Relaxed structures from a DFT study of Be on Ga's site at the As core of the 90° Shockley partial in GaAs (F-43m)

They can include metastable forms and reference structures, such as a clean host or a free molecule. Learned potentials proposed many of the starting structures, and made any amorphous part.

The defect in the dipole's cell (As288BeGa287, charge -1), relaxed in r2SCAN:
576
Lattice="19.6274 -19.6999 0.0151 21.968 19.6999 -0.0305 0 0 16.0337" pbc="T T T"
Ga 22.72 -15.995 0.009
As 15.677 -13.533 0.009
As 22.625 -13.537 0.007
Ga 17.999 -12.711 0.011
As 10.981 -10.25 0.021
As 17.97 -10.25 0.008
Ga 20.291 -9.434 0.006
As 20.328 -6.975 0.006
As 27.227 -6.973 0
Ga 22.647 -6.152 0.003
Ga 8.595 -6.114 0.017
Ga 15.706 -6.138 0
Ga 29.526 -6.134 0.023
As 8.502 -3.657 0.016
As 22.773 -3.692 0.001
As 29.732 -3.693 0.024
Ga 3.804 -2.866 0.014
Ga 18.196 -2.867 0.001
Ga 25.097 -2.868 -0.007
As 18.538 -0.423 0.001
Ga 1.098 0.414 0.021
As 35.44 2.819 0.002
As 21.145 2.87 -0.004
As 14.36 3.001 -0.01
Ga 23.477 3.706 -0.007
Ga 37.748 3.706 -0.013
Ga 16.642 3.753 0
As 30.602 6.106 0.03
As 16.709 6.188 0.006
As 23.583 6.162 -0.003
Ga 19.003 6.992 -0.002
Ga 25.914 6.976 0.001
Ga 32.938 6.959 -0.001
As 12.133 9.413 -0.012
As 19.021 9.438 0.003
As 25.947 9.437 -0.002
Ga 14.426 10.219 0.026
Ga 21.317 10.265 -0.006
Ga 28.273 10.262 0.01
As 21.276 12.719 -0.01
As 28.246 12.726 -0.006
Ga 16.673 13.467 -0.009
Ga 23.578 13.543 -0.013
As 23.468 15.999 -0.022
Ga 18.834 16.794 -0.021
As 3.442 -0.415 0.077
Ga 7.906 0.399 0.057
Ga 30.593 3.618 0.082
As 14.391 12.651 0.07
Be 31.886 -3.023 0.228
Ga 13.89 0.619 0.269
As 32.39 -0.778 0.7
Ga 11.645 0.61 1.302
As 34.688 -0.638 1.726
Ga 12.18 -6.047 1.943
As 12.242 -3.565 1.851
As 28.795 -0.484 1.946
Ga 24.337 0.423 1.93
As 10.97 2.931 1.894
Ga 8.704 7.014 1.944
As 16.977 -16.819 2.01
Ga 19.281 -15.987 2.015
As 19.169 -13.534 2.011
As 26.046 -13.505 1.988
Ga 14.469 -12.745 2.015
Ga 21.475 -12.715 2.009
As 14.467 -10.261 2.009
As 21.442 -10.259 2.007
As 28.308 -10.256 1.988
Ga 30.615 -9.496 2
Ga 9.817 -9.387 2.029
Ga 16.802 -9.432 2.014
Ga 23.745 -9.431 2.006
As 30.609 -7.076 2.002
As 16.843 -6.963 2.019
As 23.776 -6.98 2.004
As 9.829 -6.894 2.016
Ga 19.181 -6.151 2.012
Ga 26.083 -6.171 1.995
As 5.021 -3.669 2.026
As 19.312 -3.691 2.017
As 26.193 -3.717 1.99
Ga 35.052 -3.06 1.998
Ga 28.514 -2.955 1.967
Ga 21.652 -2.859 2.001
Ga 14.688 -2.807 1.979
As 21.978 -0.41 1.984
Ga 17.504 0.412 2.031
Ga 39.259 0.425 1.969
As 4.236 2.872 1.998
As 17.718 2.87 2.004
As 24.641 2.872 1.986
Ga 34.147 3.568 2.003
Ga 20.022 3.698 2.003
Ga 27.015 3.667 1.996
Ga 6.491 3.754 1.96
Ga 13.212 3.822 1.968
As 27.09 6.139 2
As 34.1 6.073 1.993
As 13.27 6.239 2.001
As 20.128 6.154 2.003
Ga 29.438 6.944 2.04
Ga 15.573 6.99 2.01
Ga 22.436 6.987 2.002
As 15.577 9.424 2.025
As 22.471 9.445 2.001
As 29.463 9.433 2.014
Ga 17.866 10.243 2.008
Ga 24.785 10.272 2.001
As 17.825 12.688 2.006
As 24.758 12.733 1.995
Ga 20.108 13.523 1.996
Ga 27.077 13.57 2.001
As 19.997 15.976 1.982
Ga 22.275 16.815 1.98
As 21.949 19.272 1.984
Ga 32.882 -6.247 2.11
As 32.775 -3.827 2.101
Ga 7.343 -2.791 2.063
As 15.213 -0.397 2.06
Ga 4.644 0.423 2.064
As 31.712 2.752 2.126
As 7.028 -0.337 2.202
Ga 31.063 0.357 2.399
As 11.756 -0.359 3.633
Ga 11.193 -2.748 3.913
As 38.059 -0.432 3.91
Ga 27.657 0.398 3.895
Ga 35.664 0.398 3.852
Ga 9.858 3.803 3.923
As 9.846 6.234 3.941
As 20.436 -16.825 4.017
Ga 22.728 -15.996 4.02
As 15.673 -13.546 4.013
As 22.618 -13.545 4.014
Ga 17.997 -12.72 4.013
Ga 24.909 -12.721 4.007
As 10.982 -10.261 4.026
As 17.972 -10.26 4.012
As 24.867 -10.275 4.007
Ga 27.163 -9.475 3.996
Ga 13.305 -9.386 4.004
Ga 20.292 -9.441 4.01
As 20.332 -6.983 4.01
As 27.163 -7.043 4.003
As 13.325 -6.897 3.983
Ga 29.474 -6.328 4.004
Ga 22.647 -6.153 4.005
Ga 15.683 -6.107 4.02
Ga 8.673 -5.999 4.027
As 29.465 -3.916 3.995
As 36.215 -3.772 4.018
As 22.774 -3.698 4
As 15.782 -3.641 4.03
As 8.699 -3.491 4.031
Ga 3.779 -2.878 4.019
Ga 25.095 -2.879 3.989
Ga 18.167 -2.848 4.018
As 3.438 -0.422 4.017
As 25.355 -0.424 3.972
Ga 1.119 0.419 3.993
Ga 14.055 0.398 4.047
Ga 20.879 0.42 4.022
As 28.153 2.825 4.022
As 35.408 2.848 3.989
As 14.286 2.871 3.956
As 21.158 2.872 4.003
As 7.573 2.998 3.989
Ga 16.581 3.686 4.002
Ga 23.491 3.701 3.995
Ga 37.744 3.693 3.975
As 16.68 6.14 4.012
As 23.597 6.164 4
Ga 32.94 6.943 4.005
Ga 12.136 7.021 4.002
Ga 18.98 6.962 4.006
Ga 25.928 6.987 4.001
As 12.127 9.447 4.008
As 19.009 9.413 4.007
As 25.97 9.458 4.001
Ga 14.433 10.21 4.034
Ga 21.305 10.25 4.005
Ga 28.301 10.302 4.01
As 21.267 12.706 4
As 28.305 12.787 3.999
Ga 16.679 13.482 4.018
Ga 23.568 13.532 3.996
As 23.45 15.986 3.987
Ga 18.828 16.814 3.973
As 18.528 -0.405 4.075
Ga 30.577 3.596 4.121
As 30.599 6.089 4.069
As 14.41 12.637 4.068
Ga 31.695 -3.067 4.179
Ga 8.068 0.609 4.288
As 31.164 -0.658 4.74
Ga 10.308 0.6 5.326
As 28.866 -0.626 5.754
As 34.776 -0.486 5.921
Ga 39.237 0.415 5.922
As 10.94 2.924 5.905
As 16.954 -16.827 6.014
Ga 19.266 -15.999 6.019
As 19.159 -13.542 6.021
As 26.044 -13.504 6.025
Ga 14.506 -12.704 6.017
Ga 21.468 -12.724 6.02
As 21.432 -10.268 6.018
As 28.309 -10.259 6.001
As 14.485 -10.235 6.005
Ga 30.611 -9.479 6.03
Ga 9.818 -9.392 6.029
Ga 16.817 -9.423 6.015
Ga 23.735 -9.443 6.01
As 30.603 -7.052 6.037
As 16.857 -6.963 6.01
As 23.759 -6.994 6.013
As 9.828 -6.9 6.028
Ga 19.192 -6.152 6.013
Ga 26.067 -6.203 6.009
Ga 12.176 -6.05 6.007
As 26.137 -3.757 6.01
As 4.996 -3.699 6.015
As 19.325 -3.696 6.008
As 12.23 -3.563 6.005
Ga 28.439 -3.03 5.981
Ga 35.07 -2.954 6.013
Ga 21.664 -2.866 6.007
Ga 7.303 -2.81 6.014
As 21.994 -0.418 6.017
Ga 24.315 0.434 5.996
As 4.232 2.876 6.013
As 17.697 2.867 6.012
As 24.625 2.881 6.008
Ga 13.231 3.715 5.97
Ga 20.015 3.687 6.004
Ga 26.983 3.695 5.999
Ga 34.23 3.682 6.032
Ga 6.497 3.756 6.018
As 20.123 6.146 6.009
As 34.153 6.149 6.009
As 13.255 6.164 5.99
As 27.08 6.158 6.013
Ga 8.709 7.003 5.963
Ga 15.552 6.965 6.016
Ga 22.435 6.975 6.004
Ga 29.425 6.968 6.045
As 15.568 9.407 6.035
As 22.467 9.434 6.007
As 29.458 9.448 6.021
Ga 17.864 10.222 6.012
Ga 24.782 10.257 6.005
As 17.834 12.666 6.009
As 24.748 12.716 5.999
Ga 20.109 13.529 6.001
Ga 27.064 13.547 5.997
As 19.992 15.987 5.984
Ga 22.275 16.824 5.987
As 21.966 19.284 5.963
Ga 32.899 -6.285 6.091
Ga 14.644 -2.779 6.057
As 6.747 -0.4 6.094
Ga 4.465 0.413 6.055
Ga 17.328 0.421 6.072
As 31.906 2.812 6.146
As 32.855 -3.853 6.157
As 14.934 -0.329 6.197
Ga 32.542 0.422 6.442
As 10.198 -0.386 7.637
Ga 10.814 -2.773 7.912
As 25.515 -0.423 7.938
Ga 27.914 0.409 7.892
Ga 35.923 0.386 7.878
Ga 9.872 3.772 7.925
As 20.427 -16.826 8.026
Ga 22.719 -15.997 8.026
As 15.678 -13.532 8.026
As 22.622 -13.54 8.024
Ga 18 -12.71 8.028
Ga 24.905 -12.679 8.016
As 10.981 -10.251 8.037
As 17.97 -10.249 8.025
As 24.879 -10.236 8.017
Ga 13.315 -9.414 8.014
Ga 20.291 -9.434 8.023
Ga 27.185 -9.436 8.006
As 20.328 -6.975 8.023
As 27.204 -6.99 8.017
As 13.356 -6.941 7.99
Ga 22.647 -6.153 8.02
Ga 29.51 -6.202 8.037
Ga 8.595 -6.114 8.033
Ga 15.706 -6.138 8.017
As 36.219 -3.796 8.005
As 8.502 -3.658 8.033
As 15.837 -3.682 8.012
As 22.773 -3.692 8.018
As 29.563 -3.745 8.033
Ga 3.802 -2.866 8.031
Ga 18.199 -2.867 8.018
Ga 25.096 -2.866 8.011
As 18.538 -0.423 8.017
As 38.22 -0.439 7.964
Ga 1.097 0.414 8.037
Ga 20.86 0.42 8
As 35.441 2.824 8.018
As 7.629 2.879 7.999
As 21.145 2.87 8.013
As 28.19 2.852 7.982
As 14.36 3.002 8.007
Ga 23.477 3.705 8.01
Ga 37.751 3.708 8.003
Ga 16.641 3.755 8.017
As 30.603 6.102 8.046
As 9.84 6.205 7.962
As 16.708 6.191 8.023
As 23.584 6.161 8.014
Ga 12.138 6.982 7.993
Ga 19.003 6.992 8.015
Ga 25.914 6.975 8.018
Ga 32.939 6.957 8.015
As 12.132 9.412 8.005
As 19.02 9.438 8.02
As 25.947 9.436 8.015
Ga 14.427 10.21 8.044
Ga 21.316 10.265 8.011
Ga 28.273 10.26 8.026
As 21.276 12.72 8.007
As 28.246 12.725 8.01
Ga 16.682 13.463 8.008
Ga 23.578 13.544 8.004
As 23.464 15.999 7.994
Ga 18.839 16.795 7.996
As 3.44 -0.415 8.094
Ga 7.906 0.399 8.074
Ga 30.591 3.613 8.099
As 14.399 12.647 8.087
Ga 31.874 -3.023 8.234
Ga 13.89 0.619 8.286
As 32.426 -0.63 8.736
Ga 11.645 0.61 9.319
As 34.719 -0.621 9.755
As 12.243 -3.566 9.868
Ga 24.336 0.423 9.949
As 10.97 2.932 9.911
As 16.977 -16.818 10.028
Ga 19.282 -15.987 10.032
As 19.169 -13.534 10.029
As 26.045 -13.506 10.005
Ga 14.47 -12.744 10.032
Ga 21.475 -12.715 10.026
As 14.467 -10.261 10.026
As 21.441 -10.26 10.024
As 28.307 -10.257 10.006
Ga 30.616 -9.503 10.02
Ga 9.818 -9.388 10.046
Ga 16.803 -9.432 10.031
Ga 23.744 -9.432 10.024
As 30.606 -7.078 10.03
As 16.844 -6.963 10.036
As 23.774 -6.981 10.023
As 9.829 -6.895 10.033
Ga 19.182 -6.151 10.029
Ga 26.081 -6.175 10.021
Ga 12.18 -6.048 9.959
As 5.021 -3.669 10.042
As 19.315 -3.691 10.035
As 26.176 -3.718 10.018
Ga 35.096 -3.044 10.029
Ga 21.656 -2.859 10.022
Ga 28.485 -2.938 10.044
Ga 14.688 -2.807 9.995
As 28.796 -0.479 9.966
As 21.979 -0.41 10.001
Ga 17.504 0.412 10.048
Ga 39.262 0.427 9.989
As 4.236 2.872 10.015
As 17.718 2.87 10.02
As 24.641 2.871 10.004
Ga 34.151 3.57 10.025
Ga 20.022 3.698 10.02
Ga 27.016 3.665 10.015
Ga 6.49 3.754 9.977
Ga 13.212 3.822 9.986
As 27.091 6.137 10.017
As 34.101 6.074 10.011
As 13.269 6.24 10.019
As 20.128 6.154 10.019
Ga 8.704 7.013 9.962
Ga 15.572 6.992 10.029
Ga 22.436 6.987 10.019
As 15.575 9.427 10.048
As 22.471 9.445 10.017
As 29.464 9.431 10.03
Ga 17.866 10.242 10.026
Ga 24.785 10.272 10.017
As 17.826 12.688 10.026
As 24.758 12.733 10.012
Ga 20.109 13.524 10.014
Ga 27.077 13.57 10.017
As 19.992 15.977 10.005
Ga 22.272 16.814 9.999
As 21.95 19.272 10.002
Ga 32.892 -6.296 10.139
Ga 7.342 -2.79 10.08
As 15.213 -0.397 10.076
Ga 4.643 0.423 10.081
Ga 29.439 6.941 10.057
As 7.027 -0.337 10.219
As 31.709 2.766 10.154
As 32.844 -3.867 10.274
Ga 31.041 0.385 10.483
As 11.756 -0.359 11.649
Ga 11.193 -2.748 11.929
As 38.063 -0.431 11.931
Ga 27.654 0.397 11.924
Ga 35.675 0.407 11.902
Ga 9.858 3.804 11.941
As 20.436 -16.824 12.034
Ga 22.729 -15.995 12.037
As 15.674 -13.544 12.032
As 22.618 -13.544 12.031
Ga 17.998 -12.719 12.031
Ga 24.91 -12.72 12.024
As 10.982 -10.261 12.043
As 17.972 -10.259 12.03
As 24.868 -10.275 12.025
Ga 27.163 -9.474 12.017
Ga 13.305 -9.386 12.022
Ga 20.293 -9.44 12.029
As 20.332 -6.982 12.028
As 27.164 -7.042 12.026
As 13.325 -6.896 11.999
Ga 29.475 -6.327 12.039
Ga 22.648 -6.153 12.026
Ga 15.683 -6.107 12.037
Ga 8.673 -5.999 12.043
As 29.47 -3.914 12.036
As 22.776 -3.698 12.024
As 15.782 -3.641 12.046
As 8.699 -3.491 12.047
Ga 3.779 -2.878 12.035
Ga 25.098 -2.88 12.027
Ga 18.167 -2.848 12.034
As 3.438 -0.422 12.034
As 25.353 -0.424 11.991
Ga 1.119 0.419 12.012
Ga 20.878 0.42 12.039
As 28.154 2.824 12.042
As 14.286 2.871 11.973
As 21.158 2.872 12.02
As 35.41 2.854 12.013
As 7.573 2.999 12.006
Ga 16.581 3.686 12.018
Ga 23.491 3.701 12.012
Ga 37.747 3.696 11.995
As 16.68 6.14 12.029
As 9.846 6.235 11.959
As 23.597 6.164 12.017
Ga 32.94 6.944 12.025
Ga 12.136 7.023 12.021
Ga 18.98 6.962 12.022
Ga 25.928 6.987 12.018
As 12.127 9.448 12.03
As 19.009 9.413 12.024
As 25.97 9.458 12.017
Ga 21.305 10.251 12.021
Ga 28.301 10.302 12.026
As 21.267 12.706 12.017
As 28.306 12.787 12.015
Ga 16.677 13.485 12.037
Ga 23.568 13.532 12.013
As 23.45 15.986 12.003
Ga 18.829 16.815 12.003
As 36.214 -3.767 12.063
As 18.528 -0.405 12.091
Ga 14.056 0.398 12.063
As 30.598 6.094 12.089
Ga 14.433 10.212 12.062
As 14.409 12.64 12.114
Ga 30.577 3.603 12.156
Ga 31.691 -3.068 12.325
Ga 8.068 0.609 12.305
As 31.159 -0.645 12.795
Ga 10.308 0.6 13.343
As 28.853 -0.637 13.778
As 34.757 -0.491 13.942
Ga 39.237 0.415 13.947
As 10.94 2.923 13.922
As 16.955 -16.826 14.033
Ga 19.267 -15.998 14.037
As 19.16 -13.541 14.038
As 26.045 -13.502 14.042
Ga 14.505 -12.704 14.036
Ga 21.469 -12.723 14.037
As 21.434 -10.267 14.035
As 28.312 -10.255 14.02
As 14.484 -10.235 14.022
Ga 9.818 -9.391 14.046
Ga 16.817 -9.423 14.032
Ga 23.737 -9.441 14.029
As 16.856 -6.963 14.027
As 23.763 -6.992 14.032
As 9.828 -6.899 14.045
Ga 19.191 -6.151 14.03
Ga 26.07 -6.198 14.035
Ga 12.176 -6.05 14.024
As 26.159 -3.755 14.037
As 4.996 -3.699 14.031
As 19.322 -3.696 14.025
As 12.23 -3.562 14.022
Ga 35.019 -2.967 14.049
Ga 21.661 -2.865 14.027
Ga 7.303 -2.81 14.03
As 21.993 -0.418 14.034
Ga 24.313 0.434 14.017
As 4.233 2.877 14.03
As 17.697 2.866 14.028
As 24.625 2.881 14.025
Ga 13.231 3.715 13.986
Ga 20.015 3.687 14.021
Ga 26.983 3.696 14.02
Ga 6.498 3.757 14.035
As 20.123 6.146 14.026
As 34.152 6.148 14.028
As 13.256 6.164 14.008
As 27.079 6.159 14.03
Ga 8.71 7.007 13.981
Ga 15.553 6.963 14.034
Ga 22.435 6.975 14.021
As 22.468 9.434 14.023
As 29.457 9.451 14.038
Ga 17.864 10.224 14.028
Ga 24.782 10.257 14.021
As 17.832 12.667 14.028
As 24.749 12.716 14.016
Ga 20.108 13.528 14.019
Ga 27.064 13.547 14.013
As 19.998 15.986 14.006
Ga 22.279 16.824 14.006
As 21.966 19.285 13.982
Ga 30.612 -9.467 14.051
As 30.61 -7.042 14.066
Ga 32.892 -6.222 14.124
Ga 28.478 -3.054 14.067
Ga 14.643 -2.779 14.073
As 6.747 -0.4 14.111
Ga 4.466 0.414 14.072
Ga 17.328 0.421 14.088
Ga 34.225 3.681 14.056
Ga 29.423 6.972 14.065
As 15.57 9.404 14.057
As 14.934 -0.329 14.214
As 31.905 2.804 14.173
As 32.798 -3.805 14.334
Ga 32.527 0.407 14.53
As 10.198 -0.386 15.653
Ga 10.814 -2.773 15.929
Ga 27.916 0.41 15.91
Ga 35.905 0.374 15.899
Ga 9.873 3.772 15.942
As 20.429 -16.825 16.043
Ga 24.908 -12.673 16.033
As 24.887 -10.229 16.033
Ga 13.314 -9.414 16.031
Ga 27.193 -9.42 16.023
As 13.356 -6.941 16.007
As 36.218 -3.795 16.022
As 15.835 -3.682 16.029
As 25.515 -0.423 15.955
As 38.21 -0.44 15.982
Ga 20.86 0.421 16.018
As 7.629 2.88 16.015
As 28.19 2.855 16
As 9.841 6.206 15.978
Ga 12.138 6.985 16.009
